Relaxed structures from a DFT study of interstitial H in amorphous In-Ga-Zn oxide (In:Ga:Zn = 2:1:1)

They can include metastable forms and reference structures, such as a clean host or a free molecule. Learned potentials proposed many of the starting structures, and made any amorphous part.

A periodic cell (Ga18HIn36O99Zn18, charge +1), relaxed in HSE06:
172
Lattice="13.0742 0 0 0 13.0742 0 0 0 13.0742" pbc="T T T"
Zn 1.494 5.041 0.044
O 8.456 6.06 0.148
O 0.912 3.114 0.152
In 3.406 9.353 0.167
Zn 12.985 10.402 0.243
Zn 7.636 4.364 0.536
O 9.357 9.937 0.518
O 2.988 0.457 0.554
In 6.131 1.801 0.584
O 10.996 1.858 0.633
O 0.139 6.474 0.613
O 8.132 2.415 0.703
O 5.817 7.446 0.733
Zn 2.723 2.484 0.798
O 2.945 7.467 0.887
Ga 10.607 8.687 0.867
O 12.798 12.3 0.947
Zn 1.72 12.173 1.009
O 2.859 4.537 1.339
In 4.406 5.965 1.266
O 6.853 11.055 1.532
O 12.177 9.335 1.618
In 12.571 2.934 1.711
O 6.082 4.545 1.711
O 10.177 12.554 1.657
Ga 11.835 6.241 1.847
O 11.269 4.536 1.873
Zn 8.451 6.866 1.944
O 4.072 10.247 1.91
Zn 1.389 7.399 1.957
In 5.88 9.164 2.003
Zn 8.743 11.167 1.967
In 9.319 1.33 2.095
O 10.37 7.324 2.054
O 5.424 1.314 2.389
O 2.423 2.008 2.75
In 3.657 0.314 2.835
O 7.575 8.366 2.812
O 2.186 11.966 2.88
In 11.856 12.469 2.883
O 1.587 8.9 3.122
O 12.618 1.362 3.228
O 0.654 3.87 3.332
O 8.364 5.406 3.323
O 12.918 6.73 3.322
O 8.074 0.279 3.415
In 2.81 4.028 3.361
Zn 10.011 4.398 3.36
Ga 6.19 4.797 3.524
O 4.275 5.489 3.506
Ga 3.217 9.666 3.468
O 9.916 2.516 3.624
In 12.669 9 3.672
O 4.672 8.534 3.78
O 9.24 10.604 3.755
O 12.879 11.146 4.027
In 6.486 1.313 4.219
Ga 1.137 1.982 4.338
Ga 8.116 9.277 4.28
Ga 12.986 5.161 4.451
O 4.717 0.193 4.712
O 6.379 3.333 4.654
Ga 1.522 11.779 4.709
O 11.236 4.83 4.88
O 6.37 6.103 4.881
O 10.815 12.798 4.948
Ga 8.182 6.234 4.984
O 3.057 10.697 5.019
In 11.178 1.781 5.052
In 8.749 12.139 5.091
O 1.832 0.46 5.164
O 2.738 2.935 5.157
In 4.461 6.993 5.154
O 8.822 7.905 5.27
O 7.002 10.306 5.427
O 11.723 9.101 5.481
O 1.264 5.406 5.625
Zn 5.639 11.837 5.618
O 12.971 2.529 5.709
O 2.686 7.963 5.927
O 7.15 0.144 5.992
Zn 3.55 1.239 5.973
In 11.735 11.163 6.045
Zn 2.771 4.367 6.435
O 8.403 5.037 6.356
O 0.655 11.371 6.448
In 6.269 4.096 6.639
O 4.403 5.375 6.625
O 9.665 10.778 6.645
In 10.369 4.473 6.717
Zn 1.35 6.987 6.698
O 10.162 2.323 6.808
In 10.129 8.565 6.768
In 3.399 9.661 6.808
O 4.989 2.347 7.092
O 5.084 8.181 7.112
O 5.069 11.072 7.313
O 10.419 6.506 7.427
In 6.63 9.526 7.363
Zn 6.521 1.089 7.598
In 0.191 2.852 7.726
O 3.178 0.338 7.891
O 8.299 8.287 8.032
O 7.652 2.684 8.104
O 2.14 3.587 8.138
In 1.322 12.399 8.065
O 11.772 4.224 8.202
Zn 8.459 6.228 8.211
O 6.635 5.358 8.332
O 0.473 6.544 8.266
O 0.176 0.998 8.449
Ga 9.299 1.82 8.357
In 4.96 6.516 8.413
O 11.468 8.683 8.405
Zn 9.48 11.576 8.435
O 2.729 10.648 8.47
O 11.385 11.883 8.542
Ga 11.795 6.867 8.598
Ga 4.241 12.044 8.747
O 8.554 0.15 8.774
In 3.763 2.245 8.86
O 5.571 0.305 9.182
O 3.167 6.243 9.314
O 6.634 9.884 9.445
In 1.423 5.147 9.477
O 9.02 5.091 9.726
In 12.068 10.17 9.653
O 10.561 2.128 9.754
In 7.273 3.872 9.844
Ga 8.239 9.002 9.788
In 11.916 0.341 9.875
O 5.091 3.499 9.895
O 0.539 11.627 9.878
O 9.563 10.27 9.964
Ga 11.412 4.036 10.052
O 0.184 3.624 10.194
O 11.659 6.12 10.301
O 5.367 7.318 10.44
In 7.189 0.2 10.46
O 2.742 1.795 10.637
O 0.424 8.888 10.589
In 2.028 10.339 10.565
O 3.722 11.769 10.555
Zn 5.244 9.32 10.67
O 7.833 2.085 11.002
Ga 3.419 6.869 11.039
O 8.287 7.68 11.015
O 3.288 8.732 11.184
Zn 0.989 2.304 11.373
O 1.591 6.057 11.415
In 9.757 6.148 11.486
O 12.866 0.84 11.62
Ga 4.883 4.018 11.622
In 3.777 0.411 11.732
O 10.56 4.104 11.71
In 12.938 7.244 11.67
O 7.665 11.678 11.659
O 10.358 13.071 11.72
O 6.674 4.631 11.806
O 11.611 10.34 11.837
In 9.698 2.225 11.9
H 11.363 9.374 11.873
In 9.596 11.113 11.917
In 6.676 6.797 12.03
O 4.138 5.583 12.181
O 11.006 7.808 12.329
O 5.772 0.127 12.419
O 5.3 10.017 12.469
O 4.49 2.63 12.746
O 1.766 10.611 12.799
Ga 6.327 11.444 12.916
Ga 11.744 0.309 12.966

A periodic cell (Ga18HIn36O99Zn18, charge -1), relaxed in r2SCAN:
172
Lattice="13.0742 0 0 0 13.0742 0 0 0 13.0742" pbc="T T T"
Zn 1.488 4.993 0.02
O 0.919 3.072 0.114
O 8.446 6.092 0.148
In 3.336 9.386 0.205
O 3.076 0.423 0.458
Zn 7.662 4.396 0.502
O 9.289 9.841 0.481
O 11.003 1.771 0.689
In 6.104 1.927 0.665
Zn 2.738 2.405 0.688
O 8.137 2.476 0.723
O 0.14 6.396 0.661
O 5.842 7.404 0.769
Ga 10.642 8.684 0.788
O 2.945 7.467 0.933
Zn 1.695 12.244 0.929
O 12.839 12.386 0.904
O 2.892 4.474 1.267
In 4.403 5.95 1.267
O 12.224 9.373 1.466
O 6.874 10.971 1.56
O 10.212 12.435 1.618
In 12.567 2.863 1.661
O 6.078 4.436 1.671
O 11.239 4.49 1.863
Ga 11.802 6.202 1.874
Zn 8.498 6.892 1.922
In 9.344 1.258 2.018
Zn 1.36 7.353 1.959
In 5.857 9.122 2.023
O 4.055 10.243 1.966
Zn 8.767 11.104 1.953
O 10.41 7.388 2.109
O 5.322 1.434 2.448
O 2.373 1.951 2.669
In 3.636 0.264 2.844
O 2.117 11.969 2.822
In 11.934 12.448 2.803
O 7.547 8.289 2.854
O 1.54 8.863 3.098
O 8.044 0.169 3.268
O 12.615 1.356 3.253
O 0.685 3.868 3.297
In 2.859 3.935 3.28
Zn 9.964 4.303 3.324
O 8.357 5.382 3.281
O 12.894 6.694 3.357
Ga 6.238 4.739 3.491
O 4.309 5.426 3.479
Ga 3.184 9.573 3.482
O 9.801 2.437 3.639
In 12.595 9.002 3.601
O 9.277 10.524 3.736
O 4.649 8.446 3.766
O 12.863 11.108 4.007
In 6.52 1.257 4.175
Ga 1.156 1.944 4.309
Ga 8.121 9.232 4.285
Ga 12.986 5.103 4.452
O 6.429 3.285 4.639
O 4.753 0.117 4.705
Ga 1.513 11.759 4.667
O 11.222 4.722 4.83
O 6.394 6.026 4.889
O 10.817 12.785 4.919
In 11.175 1.779 5.019
Ga 8.209 6.208 4.96
O 2.995 10.624 5
In 8.78 12.109 5.015
O 1.95 0.443 5.087
O 2.787 2.907 5.12
In 4.479 6.913 5.165
O 8.849 7.873 5.283
O 6.978 10.255 5.405
O 11.727 9.11 5.49
Zn 5.622 11.769 5.644
O 13.001 2.49 5.674
O 1.114 5.276 5.801
O 2.64 7.842 5.824
O 7.215 0.119 5.902
Zn 3.617 1.203 5.987
In 11.734 11.189 6.083
O 8.457 5.023 6.339
Zn 2.768 4.323 6.416
O 0.65 11.482 6.385
In 6.307 4.048 6.626
O 4.416 5.279 6.633
O 9.627 10.785 6.648
In 10.422 4.48 6.72
Zn 1.331 6.943 6.724
O 10.185 2.317 6.807
In 10.143 8.607 6.8
In 3.283 9.547 6.812
O 5.044 2.25 7.122
O 5.046 8.054 7.071
In 6.555 9.445 7.326
O 4.897 10.904 7.255
O 10.478 6.544 7.417
Zn 6.609 1.024 7.566
In 0.254 2.846 7.68
O 3.318 0.245 7.896
O 8.3 8.284 8.016
O 7.633 2.683 8.056
In 1.465 12.279 8.076
O 2.191 3.575 8.152
O 11.857 4.247 8.172
Zn 8.506 6.251 8.18
H 6.192 12.559 8.159
O 0.324 0.959 8.34
O 6.697 5.389 8.289
Ga 9.305 1.852 8.362
In 4.948 6.43 8.45
O 0.512 6.668 8.358
O 2.298 10.27 8.424
Zn 9.412 11.627 8.419
O 11.479 8.764 8.502
O 11.334 11.903 8.481
Ga 11.813 6.943 8.631
Ga 4.639 12.22 8.739
O 8.513 0.204 8.831
In 3.796 2.225 8.949
O 3.116 6.28 9.303
O 6.579 9.864 9.387
In 1.398 5.133 9.485
In 12.018 0.353 9.726
O 10.588 2.16 9.703
O 9.081 5.069 9.662
O 5.002 3.752 9.803
In 7.266 3.918 9.81
Ga 8.19 9.025 9.768
O 5.257 0.723 9.91
O 9.536 10.288 9.95
In 11.899 10.278 9.87
O 0.519 11.703 9.897
Ga 11.421 4.018 10.022
O 0.189 3.585 10.195
O 11.68 6.108 10.283
O 5.31 7.406 10.419
O 3.916 11.523 10.359
In 1.986 10.322 10.524
In 7.229 0.311 10.633
O 2.63 1.674 10.646
Zn 5.105 9.52 10.63
O 7.842 2.239 10.99
Ga 3.4 6.902 11.029
O 8.268 7.668 10.958
O 0.184 9.132 11.083
O 3.189 8.728 11.227
Zn 0.92 2.198 11.377
O 1.561 6.071 11.429
In 9.738 6.124 11.465
O 7.494 11.514 11.524
In 3.94 0.355 11.615
O 12.508 0.984 11.577
Ga 4.888 4.082 11.589
O 10.604 4.125 11.715
In 12.88 7.219 11.74
O 6.676 4.706 11.773
O 9.808 0.164 11.947
In 9.729 2.268 11.945
In 9.472 11.119 11.931
O 11.553 11.221 11.853
In 6.633 6.873 12.001
O 4.136 5.635 12.179
O 10.943 7.636 12.379
O 5.252 9.992 12.518
O 5.884 0.135 12.625
O 4.508 2.64 12.642
O 1.814 10.719 12.732
Ga 11.522 0.045 12.856
Zn 12.942 10.404 13.002
Ga 6.314 11.411 12.964

A periodic cell (Ga18HIn36O99Zn18, charge -1), relaxed in HSE06:
172
Lattice="13.0742 0 0 0 13.0742 0 0 0 13.0742" pbc="T T T"
Zn 1.489 5.005 0.018
O 0.918 3.091 0.127
O 8.436 6.065 0.158
In 3.362 9.384 0.165
O 3.018 0.445 0.372
Zn 7.614 4.369 0.517
O 9.338 9.866 0.461
In 6.071 1.815 0.681
O 11 1.782 0.683
Zn 2.746 2.404 0.685
O 8.075 2.438 0.741
O 0.136 6.413 0.653
O 5.821 7.432 0.746
Ga 10.655 8.674 0.767
O 2.952 7.484 0.894
Zn 1.724 12.228 0.915
O 12.841 12.373 0.909
O 2.873 4.53 1.297
In 4.398 5.969 1.267
O 12.245 9.334 1.455
O 6.883 10.94 1.52
O 10.205 12.458 1.649
In 12.565 2.87 1.657
O 6.069 4.529 1.715
O 11.265 4.496 1.879
Ga 11.805 6.212 1.866
Zn 8.503 6.874 1.94
Zn 1.357 7.392 1.904
O 4.067 10.186 1.942
Zn 8.776 11.087 1.939
In 9.338 1.271 2.014
In 5.865 9.109 2.04
O 10.408 7.387 2.082
O 5.294 1.389 2.475
O 2.385 1.99 2.647
O 2.164 11.928 2.796
In 11.935 12.478 2.797
O 7.551 8.296 2.867
In 3.577 0.305 2.991
O 1.546 8.833 3.117
O 12.627 1.367 3.237
O 8.036 0.21 3.274
O 0.68 3.853 3.327
In 2.843 3.962 3.283
Zn 9.986 4.305 3.341
O 8.393 5.394 3.315
O 12.867 6.697 3.36
Ga 6.198 4.761 3.526
O 4.284 5.44 3.514
Ga 3.186 9.572 3.469
O 9.84 2.433 3.621
In 12.609 8.997 3.587
O 9.233 10.543 3.745
O 4.653 8.46 3.793
O 12.86 11.11 3.971
In 6.516 1.271 4.184
Ga 1.15 1.974 4.296
Ga 8.109 9.235 4.309
Ga 12.982 5.12 4.446
Ga 1.503 11.757 4.639
O 6.419 3.295 4.657
O 4.785 0.131 4.768
O 2.027 0.446 4.943
O 11.246 4.679 4.86
O 6.396 6.048 4.896
O 10.825 12.802 4.898
In 11.178 1.792 5.025
Ga 8.212 6.216 4.974
O 2.951 10.605 4.995
In 8.8 12.144 4.992
O 2.782 2.912 5.113
In 4.477 6.924 5.18
O 8.857 7.881 5.293
O 11.733 9.118 5.465
O 6.976 10.233 5.451
O 13.017 2.407 5.705
Zn 5.683 11.788 5.701
O 1.121 5.29 5.78
O 7.25 0.13 5.9
O 2.658 7.841 5.862
Zn 3.618 1.22 6.012
In 11.732 11.188 6.026
O 0.608 11.616 6.348
Zn 2.764 4.325 6.415
O 8.463 5.041 6.361
In 6.297 4.051 6.641
O 4.416 5.284 6.634
O 9.669 10.799 6.634
In 10.421 4.484 6.734
Zn 1.319 6.942 6.717
O 10.176 2.325 6.803
In 10.158 8.609 6.797
In 3.285 9.557 6.804
O 5.043 2.274 7.147
O 5.045 8.049 7.1
In 6.549 9.424 7.347
O 4.888 10.896 7.271
O 10.495 6.546 7.414
Zn 6.617 1.042 7.56
In 0.25 2.826 7.695
O 3.286 0.261 7.877
O 8.311 8.282 8.02
O 7.644 2.69 8.069
O 2.174 3.576 8.146
In 1.441 12.275 8.085
H 6.17 12.561 8.126
O 11.851 4.216 8.176
Zn 8.494 6.246 8.179
O 6.676 5.372 8.293
O 0.337 0.966 8.398
Ga 9.309 1.848 8.364
O 0.505 6.654 8.356
O 2.248 10.264 8.38
Zn 9.426 11.627 8.419
In 4.941 6.42 8.451
O 11.482 8.766 8.494
O 11.331 11.914 8.538
Ga 11.813 6.949 8.636
Ga 4.602 12.235 8.72
O 8.506 0.204 8.822
In 3.8 2.246 8.956
O 3.13 6.237 9.319
O 6.591 9.844 9.393
In 1.394 5.135 9.479
O 10.593 2.149 9.704
O 9.046 5.088 9.682
In 12.021 0.347 9.756
O 5.025 3.72 9.839
In 7.263 3.913 9.821
Ga 8.204 9.008 9.772
O 5.243 0.703 9.894
In 11.905 10.273 9.866
O 0.525 11.681 9.894
Ga 11.434 4.015 10.029
O 9.532 10.279 9.951
O 0.195 3.605 10.206
O 11.667 6.101 10.278
O 3.831 11.562 10.318
O 5.321 7.362 10.429
In 1.978 10.295 10.497
In 7.203 0.315 10.601
O 2.661 1.729 10.647
Zn 5.122 9.438 10.61
O 7.852 2.219 10.98
Ga 3.397 6.879 11.036
O 8.266 7.67 10.981
O 0.187 9.1 11.039
O 3.201 8.714 11.183
Zn 0.936 2.215 11.383
O 1.549 6.075 11.418
In 9.724 6.108 11.476
O 7.53 11.566 11.533
In 3.894 0.319 11.575
O 12.553 0.97 11.585
Ga 4.897 4.071 11.617
O 10.583 4.109 11.698
In 12.871 7.211 11.724
O 6.676 4.703 11.779
O 11.57 11.198 11.839
O 9.87 0.163 11.943
In 9.731 2.25 11.921
In 9.498 11.134 11.912
In 6.647 6.856 12.015
O 4.121 5.616 12.188
O 10.944 7.608 12.372
O 5.237 10.015 12.456
O 5.831 0.099 12.595
O 4.531 2.67 12.711
O 1.817 10.685 12.718
Ga 11.552 0.065 12.864
Ga 6.318 11.395 12.935
Zn 12.948 10.413 13.009

A periodic cell (Ga18HIn36O99Zn18, charge -1), relaxed in r2SCAN:
172
Lattice="13.0742 0 0 0 13.0742 0 0 0 13.0742" pbc="T T T"
Zn 1.503 5.052 0.041
O 0.938 3.128 0.143
Zn 12.923 10.443 0.149
O 8.464 6.079 0.155
In 3.321 9.399 0.211
In 6.232 1.89 0.441
O 3.036 0.519 0.465
Zn 7.691 4.392 0.542
O 9.281 9.881 0.536
O 11.033 1.814 0.733
O 8.231 2.469 0.722
O 0.142 6.455 0.652
O 5.847 7.398 0.741
Zn 2.756 2.522 0.754
Ga 10.627 8.716 0.849
O 2.948 7.453 0.891
Zn 1.671 12.317 0.856
O 12.831 12.348 1.051
O 2.867 4.529 1.345
In 4.426 5.946 1.285
O 6.842 11.089 1.538
O 12.177 9.41 1.62
O 10.237 12.477 1.648
In 12.596 2.887 1.711
O 6.116 4.471 1.676
O 11.286 4.521 1.889
Ga 11.821 6.242 1.874
Zn 8.501 6.882 1.934
In 5.906 9.157 1.942
Zn 1.379 7.371 1.955
O 4.048 10.168 1.993
Zn 8.74 11.163 1.986
In 9.387 1.289 2.108
O 10.399 7.37 2.109
O 5.601 1.323 2.284
In 3.829 0.342 2.625
O 2.491 1.98 2.745
O 2.286 12.097 2.676
O 7.599 8.343 2.784
In 11.906 12.399 2.957
O 1.581 8.913 3.055
O 12.665 1.33 3.291
O 0.681 3.847 3.331
O 8.387 5.376 3.296
O 8.152 0.191 3.41
In 2.84 3.98 3.38
Zn 10.027 4.347 3.357
O 12.929 6.726 3.353
Ga 6.277 4.71 3.497
O 4.362 5.384 3.502
Ga 3.289 9.377 3.553
O 9.901 2.483 3.684
O 4.829 8.378 3.701
In 12.677 9.008 3.705
O 9.225 10.563 3.752
In 6.555 1.243 4.196
O 0.007 11.155 4.152
Ga 8.098 9.237 4.276
Ga 1.156 1.919 4.374
Ga 1.753 11.794 4.38
Ga 13.002 5.131 4.452
O 4.714 0.161 4.617
O 6.448 3.26 4.642
O 11.24 4.836 4.87
O 6.447 5.977 4.918
O 10.878 12.727 4.936
Ga 8.255 6.197 4.982
O 3.067 10.618 4.969
In 11.206 1.724 5.081
In 8.802 12.068 5.146
O 1.765 0.331 5.248
O 2.719 2.867 5.199
In 4.592 6.879 5.161
O 8.827 7.883 5.285
O 11.553 9.271 5.391
O 6.951 10.248 5.405
O 2.831 7.822 5.549
Zn 5.593 11.784 5.567
O 12.995 2.524 5.731
O 1.254 5.4 5.653
O 7.142 0.09 5.98
Zn 3.573 1.165 5.961
In 11.979 11.217 6.222
Zn 2.754 4.372 6.443
O 8.452 4.997 6.357
Zn 1.271 7.125 6.504
In 6.329 4.037 6.649
In 10.408 4.477 6.729
O 4.454 5.262 6.668
O 9.616 10.814 6.735
O 10.167 2.291 6.818
In 10.108 8.659 6.805
O 0.973 9.04 6.801
In 3.152 9.482 6.793
O 5.012 2.267 7.054
O 4.993 8.134 7.165
O 5.031 11.08 7.277
O 10.434 6.569 7.44
In 6.529 9.52 7.369
Zn 6.521 1.009 7.609
H 0.381 9.113 7.562
O 3.069 0.319 7.825
In 0.202 2.846 7.765
In 1.102 12.312 7.788
O 8.259 8.297 8.028
O 7.63 2.676 8.086
O 2.149 3.596 8.15
O 11.784 4.234 8.202
Zn 8.517 6.245 8.233
O 0.494 6.537 8.213
O 6.709 5.382 8.349
Ga 9.288 1.804 8.357
O 11.557 8.783 8.418
O 2.675 10.685 8.406
O 0.16 0.992 8.471
In 4.961 6.447 8.456
Zn 9.356 11.578 8.5
Ga 11.842 6.939 8.594
Ga 4.13 12.027 8.668
O 8.408 0.172 8.75
In 3.749 2.209 8.816
O 11.188 11.964 8.779
O 5.453 0.347 9.212
O 3.144 6.244 9.338
In 1.373 5.162 9.475
O 6.57 9.876 9.468
O 9.124 5.006 9.69
O 10.498 2.158 9.77
O 5.062 3.562 9.819
In 7.291 3.865 9.84
Ga 8.173 8.988 9.795
O 0.499 11.643 9.763
In 11.889 10.243 9.9
In 11.958 0.348 9.962
Ga 11.329 4.039 10.035
O 9.523 10.211 10.018
O 0.134 3.609 10.204
O 11.663 6.144 10.285
In 7.125 0.195 10.486
O 5.321 7.349 10.461
In 1.966 10.402 10.531
O 3.747 11.715 10.53
O 2.697 1.816 10.614
Zn 5.152 9.375 10.685
O 0.31 9.008 10.79
O 8.261 7.586 10.932
O 7.694 2.106 11.099
Ga 3.38 6.899 11.057
O 3.224 8.768 11.195
Zn 0.939 2.289 11.386
O 1.558 6.089 11.431
In 9.774 6.139 11.498
In 3.81 0.425 11.627
Ga 4.865 4.054 11.558
O 7.609 11.588 11.602
O 12.789 0.85 11.742
In 12.884 7.267 11.722
O 10.571 4.107 11.763
O 6.674 4.644 11.788
O 10.087 0.158 11.861
O 11.635 11.021 11.915
In 9.659 2.244 11.959
In 6.656 6.799 12.015
In 9.572 11.123 11.969
O 4.112 5.588 12.183
O 5.78 0.123 12.401
O 10.959 7.706 12.403
O 5.273 9.988 12.531
O 4.51 2.648 12.676
O 1.747 10.695 12.764
Ga 6.316 11.435 12.91
Ga 11.606 0.143 13.013

A periodic cell (Ga18HIn36O99Zn18, charge -1), relaxed in HSE06:
172
Lattice="13.0742 0 0 0 13.0742 0 0 0 13.0742" pbc="T T T"
Zn 1.508 5.062 0.04
Zn 12.921 10.457 0.137
O 0.943 3.134 0.159
O 8.455 6.066 0.153
In 3.341 9.39 0.182
In 6.222 1.832 0.45
O 3.034 0.518 0.466
Zn 7.658 4.381 0.538
O 9.328 9.908 0.514
O 0.145 6.471 0.642
O 11.036 1.839 0.743
O 8.204 2.445 0.711
O 5.826 7.412 0.718
Zn 2.767 2.532 0.763
Ga 10.643 8.712 0.816
O 2.956 7.463 0.879
Zn 1.688 12.292 0.864
O 12.831 12.352 1.044
In 4.422 5.954 1.282
O 2.859 4.558 1.366
O 6.855 11.06 1.504
O 12.202 9.377 1.596
In 12.601 2.906 1.72
O 6.117 4.529 1.706
O 10.242 12.506 1.685
O 11.31 4.538 1.901
Ga 11.829 6.259 1.864
Zn 8.51 6.87 1.945
Zn 1.375 7.401 1.925
In 5.909 9.143 1.947
O 4.059 10.136 1.969
Zn 8.758 11.147 1.972
In 9.385 1.308 2.11
O 10.401 7.377 2.077
O 5.603 1.305 2.296
In 3.821 0.368 2.65
O 2.51 2.002 2.742
O 2.325 12.086 2.675
O 7.598 8.347 2.789
In 11.92 12.444 2.955
O 1.583 8.899 3.077
O 12.684 1.349 3.279
O 0.682 3.851 3.346
O 8.414 5.388 3.323
O 8.16 0.245 3.433
In 2.827 3.993 3.385
Zn 10.051 4.362 3.373
O 12.912 6.738 3.353
Ga 6.251 4.724 3.522
O 4.346 5.384 3.521
Ga 3.292 9.384 3.534
O 9.946 2.491 3.664
O 4.818 8.376 3.704
In 12.678 9.017 3.685
O 9.174 10.582 3.762
O 0.006 11.17 4.115
In 6.549 1.252 4.21
Ga 8.079 9.237 4.291
Ga 1.155 1.929 4.378
Ga 13.004 5.151 4.447
Ga 1.754 11.793 4.368
O 4.725 0.168 4.628
O 6.443 3.267 4.659
O 11.258 4.824 4.895
O 6.445 5.998 4.914
O 10.89 12.749 4.93
Ga 8.253 6.206 4.994
O 3.05 10.606 4.96
In 11.199 1.739 5.09
In 8.823 12.094 5.137
O 1.778 0.334 5.211
O 2.711 2.871 5.192
In 4.586 6.882 5.162
O 8.836 7.89 5.285
O 11.558 9.285 5.366
O 6.932 10.216 5.432
O 2.844 7.813 5.592
Zn 5.614 11.784 5.585
O 12.992 2.487 5.747
O 1.251 5.405 5.651
O 7.152 0.083 5.975
Zn 3.561 1.164 5.966
In 11.997 11.22 6.187
Zn 2.745 4.367 6.446
O 8.456 5.02 6.378
Zn 1.271 7.121 6.521
In 6.307 4.03 6.662
In 10.411 4.492 6.74
O 4.45 5.262 6.66
O 9.647 10.832 6.717
O 10.153 2.31 6.813
In 10.12 8.667 6.793
O 0.967 9.034 6.801
In 3.136 9.489 6.785
O 5.002 2.27 7.072
O 4.985 8.129 7.189
O 5.017 11.072 7.28
O 10.447 6.574 7.435
In 6.509 9.505 7.379
Zn 6.525 1.012 7.609
H 0.374 9.118 7.555
O 3.051 0.321 7.832
In 0.199 2.829 7.765
In 1.077 12.297 7.811
O 8.264 8.296 8.02
O 7.628 2.68 8.091
O 2.135 3.583 8.152
O 11.778 4.201 8.211
Zn 8.495 6.242 8.218
O 0.483 6.523 8.225
O 6.673 5.361 8.342
Ga 9.287 1.813 8.359
In 4.946 6.442 8.448
O 11.549 8.782 8.416
O 2.664 10.679 8.395
O 0.168 0.991 8.495
Zn 9.374 11.584 8.489
Ga 11.837 6.943 8.598
O 8.417 0.179 8.745
Ga 4.111 12.026 8.658
In 3.742 2.202 8.828
O 11.191 11.968 8.83
O 5.46 0.323 9.199
O 3.152 6.203 9.347
In 1.371 5.157 9.471
O 6.572 9.852 9.461
O 9.067 5.038 9.704
O 10.503 2.148 9.769
O 5.066 3.52 9.848
In 7.274 3.866 9.839
Ga 8.179 8.978 9.785
O 0.509 11.624 9.768
In 11.901 10.237 9.89
In 11.962 0.353 9.974
Ga 11.359 4.028 10.048
O 9.509 10.212 10.007
O 0.148 3.617 10.218
O 11.65 6.133 10.279
In 7.12 0.203 10.465
O 5.318 7.314 10.469
In 1.964 10.38 10.523
O 3.71 11.725 10.513
O 2.724 1.817 10.637
Zn 5.157 9.332 10.67
O 0.312 8.987 10.77
O 8.256 7.606 10.955
O 7.71 2.099 11.072
Ga 3.378 6.878 11.057
O 3.223 8.749 11.175
Zn 0.952 2.291 11.4
O 1.544 6.087 11.417
In 9.756 6.13 11.491
In 3.788 0.393 11.636
Ga 4.865 4.04 11.575
O 7.632 11.632 11.601
O 12.792 0.856 11.741
O 10.546 4.095 11.739
In 12.877 7.257 11.703
O 6.662 4.646 11.788
O 10.108 0.163 11.893
In 9.65 2.235 11.941
O 11.632 10.978 11.888
In 9.587 11.134 11.938
In 6.665 6.793 12.018
O 4.085 5.564 12.188
O 5.763 0.109 12.385
O 10.961 7.675 12.391
O 5.263 10.004 12.491
O 4.533 2.662 12.725
O 1.759 10.676 12.761
Ga 6.327 11.422 12.885
Ga 11.619 0.187 13.033
